Relaxed structures: AuAl with Ag on 5 of 12 Au sites and Ga on 6 of 12 Al sites

The cell and atoms relaxed within their starting symmetry. The learned potential PET-MAD chose the sites of any additives.

The crystal (Ag5Al6Au7Ga6), relaxed in r2SCAN:
24
Lattice="7.1573 0.2646 -0.1229 -1.5322 7.196 0.2041 -2.3784 -3.9843 7.9397" pbc="T T T"
Al 1.452 6.372 1.116
Ga 5.831 3.828 1.27
Au 3.204 4.506 1.342
Ga 1.367 2.601 1.356
Al 5.823 -0.367 1.46
Ag 4.059 1.674 1.552
Au 1.127 0.169 2.365
Au 0.526 4.576 3.035
Ag 4.774 3.317 3.808
Al 3.003 5.304 3.828
Au -1.566 0.215 4.05
Ga 2.977 1.151 4.046
Ga 0.282 2.132 3.975
Al 0.218 -1.611 4.303
Au 2.692 -1.172 5.336
Ag 2.132 3.264 5.521
Ag -0.761 1.759 6.425
Ga -2.505 3.852 6.421
Al -2.514 -0.236 6.655
Al 1.849 0.895 6.743
Au 0.025 -0.976 6.836
Ga 1.715 -3.07 6.975
Ag 4.206 -2.33 7.772
Au -3.336 1.878 8.001
